Relaxed surfaces of Ta2W9N18 (P-62m)

Miller indices refer to the conventional cell with roughly a = 5.0 Å, c = 14.1 Å. A slab's termination, or an adsorbate's site, needn't be the most stable one. Unless it was free, the lattice is the bulk crystal's, which may come from another functional.

A (0001) slab with N12W6 beyond the crystal's formula (30 N, 2 Ta and 15 W atoms), relaxed in r2SCAN:
47
Lattice="5.0206 0 0 -2.5103 4.348 0 0 0 35.4264" pbc="T T F"
N 3.353 0 7.583
N 0.834 1.444 7.583
N -1.676 2.904 7.583
W 1.677 0 8.64
W -0.838 1.452 8.64
W 1.672 2.896 8.64
N 3.357 0 9.937
N 0.832 1.44 9.937
N -1.679 2.907 9.937
N 3.367 0 11.336
N 0.827 1.432 11.336
N -1.684 2.916 11.336
W 1.705 0 12.595
W -0.853 1.477 12.595
W 1.658 2.871 12.595
N 3.397 0 13.821
N 0.812 1.406 13.821
N -1.699 2.942 13.821
Ta 0 0 15.17
N 1.62 0 16.461
N -0.81 1.403 16.461
N 1.7 2.945 16.461
W 3.284 0 17.713
W 0.868 1.504 17.713
W -1.642 2.844 17.713
N 1.62 0 18.965
N -0.81 1.403 18.965
N 1.7 2.945 18.965
Ta 0 0 20.256
N 3.397 0 21.606
N 0.812 1.406 21.606
N -1.699 2.942 21.606
W 1.705 0 22.831
W -0.853 1.477 22.831
W 1.658 2.871 22.831
N 3.367 0 24.09
N 0.827 1.432 24.09
N -1.684 2.916 24.09
N 3.357 0 25.49
N 0.832 1.44 25.49
N -1.679 2.907 25.49
W 1.677 0 26.787
W -0.838 1.452 26.787
W 1.672 2.896 26.787
N 3.353 0 27.844
N 0.834 1.444 27.844
N -1.676 2.904 27.844

A (0001) slab with N4Ta2W beyond the crystal's formula (58 N, 8 Ta and 28 W atoms), relaxed in r2SCAN:
94
Lattice="5.0206 0 0 0 8.6959 0 0 0 41.7981" pbc="T T F"
N 2.943 6.36 7.477
W 1.947 5.152 8.618
N 0.217 5.603 8.845
W 3.983 6.931 8.899
N 2.308 3.631 9.542
N 4.633 8.559 9.542
N 2.742 6.153 10.077
Ta 4.926 0.078 11.435
Ta 2.488 4.419 11.393
N 1.578 0.079 12.489
N 4.127 1.511 12.505
N 1.623 3.005 12.52
N 4.102 4.422 12.496
N 1.608 5.815 12.54
N 4.139 7.355 12.514
W 3.233 0.08 13.805
W 0.795 1.572 13.805
W 3.3 2.937 13.803
W 0.73 4.42 13.817
W 3.301 5.913 13.804
W 0.797 7.28 13.805
N 1.55 0.077 15.04
N 4.145 1.476 15.045
N 4.061 4.425 15.044
N 4.148 7.377 15.046
N 1.64 3.024 15.056
N 1.639 5.824 15.057
Ta 4.955 0.078 16.428
Ta 2.449 4.426 16.429
N 3.327 0.078 17.692
N 0.755 1.491 17.692
N 3.266 3.013 17.694
N 0.818 4.426 17.694
N 3.266 5.839 17.694
N 0.755 7.362 17.692
W 1.64 0.078 18.937
W 4.109 1.551 18.938
W 1.599 2.952 18.938
W 4.151 4.426 18.938
W 1.599 5.9 18.938
W 4.109 7.301 18.938
N 3.308 0.078 20.195
N 0.765 1.508 20.195
N 3.275 2.996 20.195
N 0.799 4.426 20.195
N 3.275 5.856 20.195
N 0.765 7.344 20.195
N 3.308 0.078 21.603
N 0.765 1.508 21.603
N 3.275 2.996 21.603
N 0.799 4.426 21.603
N 3.275 5.856 21.603
N 0.765 7.344 21.603
W 1.64 0.078 22.861
W 4.109 1.551 22.861
W 1.599 2.952 22.86
W 4.151 4.426 22.86
W 1.599 5.9 22.86
W 4.109 7.301 22.861
N 3.327 0.078 24.107
N 0.755 1.491 24.106
N 3.266 3.013 24.104
N 0.818 4.426 24.104
N 3.266 5.839 24.104
N 0.755 7.362 24.106
Ta 4.955 0.078 25.37
Ta 2.449 4.426 25.369
N 1.64 3.024 26.742
N 1.639 5.824 26.741
N 1.55 0.077 26.758
N 4.145 1.476 26.754
N 4.061 4.425 26.754
N 4.148 7.377 26.753
W 3.233 0.08 27.993
W 0.795 1.572 27.993
W 3.3 2.937 27.995
W 0.73 4.42 27.981
W 3.301 5.913 27.994
W 0.797 7.28 27.994
N 1.578 0.079 29.309
N 4.127 1.511 29.293
N 1.623 3.005 29.278
N 4.102 4.422 29.302
N 1.608 5.815 29.258
N 4.139 7.355 29.284
Ta 4.926 0.078 30.363
Ta 2.488 4.419 30.405
N 2.742 6.153 31.721
N 2.308 3.631 32.257
N 4.633 8.559 32.256
W 3.983 6.931 32.899
N 0.217 5.603 32.954
W 1.947 5.152 33.18
N 2.943 6.36 34.321

A (0001) slab (18 N, 2 Ta and 9 W atoms), relaxed in r2SCAN:
29
Lattice="5.0206 0 0 -2.5103 4.348 0 0 0 27.646" pbc="T T F"
N 3.383 0 7.529
N 0.819 1.418 7.529
N -1.692 2.93 7.529
W 1.711 0 8.612
W -0.855 1.482 8.612
W 1.655 2.866 8.612
N 3.413 0 9.928
N 0.804 1.392 9.928
N -1.706 2.956 9.928
Ta 0 0 11.22
N 1.607 0 12.582
N -0.804 1.392 12.582
N 1.707 2.956 12.582
W 3.273 0 13.823
W 0.874 1.513 13.823
W -1.637 2.835 13.823
N 1.607 0 15.064
N -0.804 1.392 15.064
N 1.707 2.956 15.064
Ta 0 0 16.426
N 3.413 0 17.718
N 0.804 1.392 17.718
N -1.706 2.956 17.718
W 1.711 0 19.034
W -0.855 1.482 19.034
W 1.655 2.866 19.034
N 3.383 0 20.117
N 0.819 1.418 20.117
N -1.692 2.93 20.117
